Relaxed structures from a DFT study of Ta(NMe2)5 adsorbed on Si(110), with one H on each top Si atom

They can include metastable forms and reference structures, such as a clean host or a free molecule. Learned potentials proposed many of the starting structures, and made any amorphous part.

A slab (C10H54N5Si60Ta), relaxed in r2SCAN+rVV10 with the first 24 atoms held:
130
Lattice="11.531 0 0 0 10.8715 0 0 0 34" pbc="T T F"
H 0 0.874 5
H 3.844 0.874 5
H 7.687 0.874 5
H 1.922 3.203 5
H 5.766 3.203 5
H 9.609 3.203 5
H 0 6.309 5
H 3.844 6.309 5
H 7.687 6.309 5
H 1.922 8.639 5
H 5.766 8.639 5
H 9.609 8.639 5
Si 0 0 6.214
Si 3.844 0 6.214
Si 7.687 0 6.214
Si 1.922 4.077 6.214
Si 5.766 4.077 6.214
Si 9.609 4.077 6.214
Si 0 5.436 6.214
Si 3.844 5.436 6.214
Si 7.687 5.436 6.214
Si 1.922 9.513 6.214
Si 5.766 9.513 6.214
Si 9.609 9.513 6.214
Si 0.002 1.357 8.13
Si 3.843 1.36 8.129
Si 7.688 1.359 8.128
Si 1.921 2.719 8.13
Si 5.766 2.717 8.127
Si 9.611 2.717 8.128
Si 0.001 6.794 8.13
Si 3.843 6.794 8.131
Si 7.689 6.796 8.126
Si 1.922 8.153 8.13
Si 5.765 8.152 8.125
Si 9.611 8.154 8.131
Si 3.844 0 10.047
Si 5.767 4.078 10.044
Si 9.611 4.075 10.048
Si 7.691 5.436 10.043
Si 5.765 9.511 10.041
Si 0.003 10.869 10.05
Si 7.688 10.868 10.044
Si 1.921 4.077 10.051
Si -0.001 5.438 10.053
Si 3.844 5.434 10.052
Si 1.925 9.508 10.053
Si 9.611 9.512 10.053
Si 0.002 1.357 11.968
Si 3.847 1.36 11.966
Si 7.686 1.354 11.963
Si 1.924 2.717 11.97
Si 5.77 2.72 11.961
Si 9.609 2.714 11.966
Si 3.847 6.783 11.98
Si 7.691 6.795 11.96
Si 11.529 6.797 11.976
Si 1.926 8.147 11.974
Si 5.766 8.149 11.956
Si 9.608 8.163 11.982
Si 7.675 0 13.883
Si 1.922 4.077 13.886
Si 5.78 4.074 13.881
Si 9.61 4.083 13.875
Si 0.002 5.424 13.884
Si 3.852 5.41 13.897
Si 7.692 5.432 13.871
Si 1.924 9.519 13.882
Si 5.764 9.51 13.866
Si 9.604 9.537 13.899
Si 0.006 10.867 13.883
Si 3.848 10.858 13.873
H 0.032 0.879 15.089
H 3.857 0.861 15.087
H 7.645 0.901 15.075
H 1.905 3.196 15.094
H 5.806 3.169 15.071
H 9.603 3.205 15.087
H 3.853 6.284 15.112
H 7.705 6.33 15.066
H 11.528 6.293 15.102
H 1.927 8.65 15.099
H 5.75 8.607 15.056
H 9.603 8.663 15.114
H 9.76 1.397 16.599
H 3.765 2.569 16.643
H 7.841 3.982 16.805
H 5.714 10.8 16.798
H 6.479 5.115 16.897
H 7.088 9.679 16.87
H 8.748 0.127 17.298
H 4.803 3.812 17.354
C 9.406 0.956 17.542
C 7.304 4.66 17.471
C 6.263 10.122 17.454
C 4.144 2.982 17.59
H 3.513 0.454 17.658
H 10.048 3.472 17.677
H 7.981 5.486 17.741
H 5.596 9.286 17.724
H 10.295 0.562 18.057
H 3.27 3.37 18.134
N 8.729 1.949 18.357
N 4.832 1.965 18.366
C 3.895 0.876 18.6
C 9.669 3.031 18.612
N 6.82 3.962 18.636
N 6.748 10.817 18.619
H 8.357 9.463 18.934
Ta 6.782 1.952 18.991
H 5.226 5.328 18.972
H 4.356 0.073 19.172
H 3.021 1.245 19.156
H 10.545 2.648 19.156
H 9.211 3.822 19.202
C 6.084 4.875 19.492
C 7.499 9.905 19.464
H 6.731 5.703 19.821
H 6.863 9.07 19.795
H 7.88 10.417 20.349
H 5.707 4.362 20.377
N 6.786 1.942 20.962
H 4.791 1.309 21.139
H 8.783 2.568 21.148
C 5.643 1.565 21.768
C 7.929 2.31 21.773
H 5.877 0.698 22.401
H 8.226 1.482 22.431
H 5.341 2.387 22.432
H 7.696 3.173 22.412

A slab (C10H54N5Si60Ta), relaxed in r2SCAN+rVV10 with the first 24 atoms held:
130
Lattice="11.531 0 0 0 10.8715 0 0 0 34" pbc="T T F"
H 0 0.874 5
H 3.844 0.874 5
H 7.687 0.874 5
H 1.922 3.203 5
H 5.766 3.203 5
H 9.609 3.203 5
H 0 6.309 5
H 3.844 6.309 5
H 7.687 6.309 5
H 1.922 8.639 5
H 5.766 8.639 5
H 9.609 8.639 5
Si 0 0 6.214
Si 3.844 0 6.214
Si 7.687 0 6.214
Si 1.922 4.077 6.214
Si 5.766 4.077 6.214
Si 9.609 4.077 6.214
Si 0 5.436 6.214
Si 3.844 5.436 6.214
Si 7.687 5.436 6.214
Si 1.922 9.513 6.214
Si 5.766 9.513 6.214
Si 9.609 9.513 6.214
Si 0.001 1.359 8.13
Si 3.842 1.359 8.128
Si 7.688 1.358 8.127
Si 1.922 2.719 8.131
Si 5.765 2.716 8.125
Si 9.609 2.717 8.127
Si 0 6.795 8.129
Si 3.843 6.795 8.13
Si 7.687 6.797 8.127
Si 1.921 8.154 8.129
Si 5.765 8.154 8.131
Si 9.61 8.153 8.129
Si 5.766 4.079 10.038
Si 9.608 4.08 10.043
Si 0 5.437 10.049
Si 7.686 5.439 10.046
Si 0 10.87 10.049
Si 3.841 10.869 10.046
Si 7.688 10.867 10.042
Si 1.922 4.079 10.052
Si 3.845 5.438 10.051
Si 1.921 9.508 10.051
Si 5.763 9.512 10.053
Si 9.611 9.509 10.051
Si 5.766 2.714 11.948
Si 3.842 1.358 11.962
Si 7.69 1.36 11.953
Si 11.529 1.361 11.968
Si 1.921 2.718 11.972
Si 9.608 2.724 11.961
Si 3.849 6.789 11.979
Si 7.683 6.799 11.968
Si 11.529 6.788 11.975
Si 1.923 8.144 11.971
Si 5.764 8.163 11.983
Si 9.609 8.153 11.976
Si 3.835 -0.001 13.878
Si 7.695 0.007 13.872
Si 1.921 4.079 13.89
Si 5.771 4.065 13.863
Si 9.6 4.085 13.876
Si 3.851 5.413 13.889
Si 7.677 5.425 13.872
Si 11.529 5.42 13.889
Si 1.922 9.517 13.876
Si 5.768 9.54 13.898
Si 9.608 9.524 13.887
Si 0.002 10.862 13.877
H 5.801 3.154 15.046
H 0.015 0.868 15.087
H 3.8 0.888 15.08
H 7.72 0.913 15.061
H 1.919 3.201 15.103
H 9.577 3.188 15.068
H 0.003 6.301 15.098
H 3.863 6.292 15.099
H 7.655 6.305 15.082
H 1.923 8.65 15.094
H 5.774 8.669 15.115
H 9.599 8.654 15.105
H 5.897 0.703 16.428
H 9.399 5.777 16.62
H 9.225 1.368 16.758
H 10.777 2.204 16.926
H 4.548 4.296 16.923
H 6.111 5.135 16.872
H 5.205 2.165 17.14
H 10.091 4.271 17.246
C 5.678 1.216 17.376
H 7.727 10.472 17.396
C 10.015 1.619 17.465
C 5.299 4.828 17.532
C 9.613 5.204 17.535
H 7.581 6.829 17.68
H 10.509 0.686 17.779
H 4.953 0.585 17.913
H 4.801 5.733 17.912
H 10.333 5.802 18.114
N 6.889 1.402 18.157
N 8.401 4.965 18.298
C 7.491 0.092 18.354
N 9.488 2.349 18.594
N 5.791 3.999 18.606
C 7.803 6.258 18.595
H 8.408 0.16 18.936
H 3.925 3.015 18.861
Ta 7.636 3.161 18.891
H 6.789 10.302 18.881
H 11.331 3.335 18.978
H 6.878 6.147 19.158
H 8.502 6.868 19.186
C 4.679 3.572 19.439
C 10.577 2.714 19.485
H 11.097 1.816 19.851
H 4.167 4.442 19.877
H 5.022 2.93 20.25
H 10.208 3.272 20.346
N 7.61 3.086 20.86
H 7.772 0.995 20.955
H 7.443 5.162 21.117
C 7.703 1.856 21.619
C 7.502 4.251 21.712
H 6.821 1.721 22.26
H 8.589 1.859 22.269
H 6.603 4.196 22.343
H 8.371 4.335 22.379

A slab (C10H54N5Si60Ta), relaxed in r2SCAN+rVV10 with the first 24 atoms held:
130
Lattice="11.531 0 0 0 10.8715 0 0 0 34" pbc="T T F"
H 0 0.874 5
H 3.844 0.874 5
H 7.687 0.874 5
H 1.922 3.203 5
H 5.766 3.203 5
H 9.609 3.203 5
H 0 6.309 5
H 3.844 6.309 5
H 7.687 6.309 5
H 1.922 8.639 5
H 5.766 8.639 5
H 9.609 8.639 5
Si 0 0 6.214
Si 3.844 0 6.214
Si 7.687 0 6.214
Si 1.922 4.077 6.214
Si 5.766 4.077 6.214
Si 9.609 4.077 6.214
Si 0 5.436 6.214
Si 3.844 5.436 6.214
Si 7.687 5.436 6.214
Si 1.922 9.513 6.214
Si 5.766 9.513 6.214
Si 9.609 9.513 6.214
Si 0 1.359 8.13
Si 3.843 1.36 8.127
Si 7.688 1.359 8.129
Si 1.921 2.718 8.128
Si 5.766 2.717 8.128
Si 9.609 2.717 8.128
Si 0 6.796 8.128
Si 3.844 6.796 8.128
Si 7.688 6.796 8.128
Si 1.922 8.155 8.129
Si 5.766 8.154 8.128
Si 9.609 8.155 8.13
Si 3.844 0 10.046
Si 7.688 0.001 10.05
Si 1.921 4.078 10.046
Si 5.765 4.077 10.046
Si 9.61 4.077 10.047
Si -0.001 5.436 10.046
Si 3.844 5.436 10.046
Si 7.688 5.436 10.045
Si 1.922 9.513 10.05
Si 5.765 9.513 10.046
Si 0 0.001 10.05
Si 9.61 9.513 10.05
Si 0 1.359 11.972
Si 3.844 1.36 11.964
Si 7.688 1.365 11.967
Si 1.921 2.719 11.965
Si 5.765 2.722 11.967
Si 9.61 2.723 11.969
Si 3.844 6.791 11.968
Si 7.688 6.795 11.964
Si 11.529 6.791 11.969
Si 1.921 8.148 11.967
Si 5.765 8.154 11.965
Si 9.609 8.155 11.971
Si 7.688 0.001 13.879
Si 1.922 4.082 13.879
Si 5.767 4.089 13.879
Si 9.609 4.087 13.884
Si 0 5.428 13.884
Si 3.843 5.426 13.881
Si 7.687 5.434 13.878
Si 1.921 9.512 13.878
Si 5.769 9.527 13.871
Si 9.606 9.524 13.883
Si 0.002 10.861 13.883
Si 3.839 10.858 13.87
H 0.008 0.862 15.098
H 3.822 0.866 15.075
H 7.681 0.875 15.095
H 1.923 3.19 15.08
H 5.771 3.204 15.081
H 9.612 3.204 15.09
H 3.842 6.31 15.084
H 7.684 6.326 15.079
H 11.527 6.311 15.09
H 1.928 8.639 15.094
H 5.784 8.648 15.076
H 9.601 8.651 15.098
H 7.888 4.383 16.686
H 1.735 5.16 16.686
H 5.243 1.656 16.837
H 3.818 2.709 16.799
H 5.794 6.833 16.822
H 4.367 7.882 16.873
H 6.894 3.061 17.313
H 2.726 6.476 17.331
C 4.411 2.054 17.441
C 5.202 7.48 17.471
C 7.509 3.908 17.604
C 2.111 5.626 17.61
H 3.789 1.187 17.718
H 1.618 3.07 17.747
H 7.997 6.464 17.767
H 5.823 8.345 17.756
H 8.391 3.534 18.145
H 1.226 5.993 18.153
N 2.856 4.669 18.407
N 6.762 4.855 18.409
N 4.885 2.762 18.603
N 4.732 6.759 18.628
C 1.985 3.534 18.675
C 7.631 5.989 18.69
H 6.547 1.466 18.881
H 3.07 8.05 18.927
Ta 4.809 4.758 19.013
H 1.097 3.865 19.234
H 8.52 5.653 19.245
H 2.498 2.772 19.259
H 7.116 6.743 19.283
C 5.688 1.881 19.431
C 3.932 7.629 19.469
H 5.09 1.026 19.781
H 4.531 8.481 19.827
H 6.075 2.408 20.305
H 3.55 7.092 20.338
N 4.812 4.739 20.985
H 2.774 4.264 21.169
H 6.851 5.208 21.175
C 3.649 4.434 21.795
C 5.982 5.008 21.799
H 3.818 3.536 22.405
H 6.216 4.149 22.444
H 3.421 5.262 22.482
H 5.817 5.876 22.452

A slab (C10H54N5Si60Ta), relaxed in r2SCAN+rVV10 with the first 24 atoms held:
130
Lattice="11.531 0 0 0 10.8715 0 0 0 34" pbc="T T F"
H 0 0.874 5
H 3.844 0.874 5
H 7.687 0.874 5
H 1.922 3.203 5
H 5.766 3.203 5
H 9.609 3.203 5
H 0 6.309 5
H 3.844 6.309 5
H 7.687 6.309 5
H 1.922 8.639 5
H 5.766 8.639 5
H 9.609 8.639 5
Si 0 0 6.214
Si 3.844 0 6.214
Si 7.687 0 6.214
Si 1.922 4.077 6.214
Si 5.766 4.077 6.214
Si 9.609 4.077 6.214
Si 0 5.436 6.214
Si 3.844 5.436 6.214
Si 7.687 5.436 6.214
Si 1.922 9.513 6.214
Si 5.766 9.513 6.214
Si 9.609 9.513 6.214
Si -0.001 1.358 8.129
Si 3.844 1.359 8.128
Si 7.688 1.36 8.127
Si 1.921 2.717 8.127
Si 5.765 2.718 8.128
Si 9.61 2.719 8.13
Si 0 6.795 8.129
Si 3.843 6.796 8.127
Si 7.688 6.795 8.13
Si 1.921 8.154 8.13
Si 5.766 8.153 8.127
Si 9.609 8.153 8.129
Si 7.687 -0.001 10.043
Si 1.921 4.078 10.042
Si 5.764 4.08 10.046
Si 9.61 4.079 10.049
Si 3.842 5.438 10.046
Si 5.766 9.511 10.046
Si 3.844 10.869 10.046
Si 11.529 10.87 10.049
Si 0.001 5.439 10.051
Si 7.687 5.436 10.052
Si 1.921 9.513 10.052
Si 9.607 9.509 10.051
Si -0.001 1.359 11.966
Si 3.844 1.359 11.962
Si 7.686 1.359 11.959
Si 1.922 2.718 11.958
Si 5.764 2.719 11.963
Si 9.608 2.718 11.967
Si 0.002 6.798 11.973
Si 3.841 6.797 11.967
Si 7.685 6.787 11.98
Si 1.923 8.163 11.98
Si 5.766 8.152 11.967
Si 9.606 8.15 11.973
Si 3.851 0.002 13.881
Si 11.526 -0.001 13.883
Si 1.921 4.082 13.867
Si 5.755 4.077 13.881
Si 9.612 4.078 13.883
Si 0 5.425 13.88
Si 3.84 5.43 13.877
Si 7.683 5.414 13.895
Si 1.924 9.535 13.895
Si 5.766 9.52 13.878
Si 9.608 9.523 13.88
Si 7.687 10.866 13.869
H 3.876 0.896 15.08
H 7.692 0.889 15.064
H 11.506 0.882 15.089
H 1.917 3.185 15.062
H 5.729 3.183 15.08
H 9.632 3.196 15.09
H 0.006 6.293 15.098
H 3.84 6.318 15.079
H 7.682 6.29 15.107
H 5.766 8.631 15.08
H 1.925 8.66 15.108
H 9.603 8.655 15.098
H 2.014 0.869 16.593
H 7.569 3.178 16.58
H 4.519 4.372 16.866
H 5.024 10.564 16.891
H 2.761 4.578 16.986
H 6.783 10.36 16.989
H 7.385 1.57 17.29
H 2.186 2.488 17.283
C 2.073 1.438 17.534
C 7.498 2.623 17.528
C 3.708 4.628 17.549
H 6.656 5.088 17.608
C 5.843 10.313 17.565
H 2.9 9.846 17.669
H 3.831 5.68 17.852
H 5.725 9.262 17.876
H 1.107 1.299 18.044
H 8.459 2.765 18.046
N 6.394 3.107 18.337
N 3.172 0.968 18.359
C 6.598 4.53 18.556
C 2.965 10.421 18.606
N 5.867 0.337 18.697
N 3.697 3.74 18.687
H 7.96 0.133 19.003
Ta 4.785 2.041 19.015
H 1.604 3.925 19.003
H 7.551 4.697 19.078
H 2.015 10.266 19.137
H 5.795 4.959 19.153
H 3.77 10.002 19.206
C 7.007 0.031 19.544
C 2.559 4.043 19.537
H 2.603 5.085 19.888
H 6.954 9.865 19.906
H 7.04 0.695 20.409
H 2.537 3.388 20.409
N 4.796 2.052 20.985
H 5.941 3.805 21.14
H 3.657 0.299 21.18
C 4.157 1.042 21.802
C 5.449 3.072 21.779
H 4.891 0.523 22.434
H 6.209 2.631 22.439
H 4.725 3.602 22.415
H 3.405 1.49 22.467
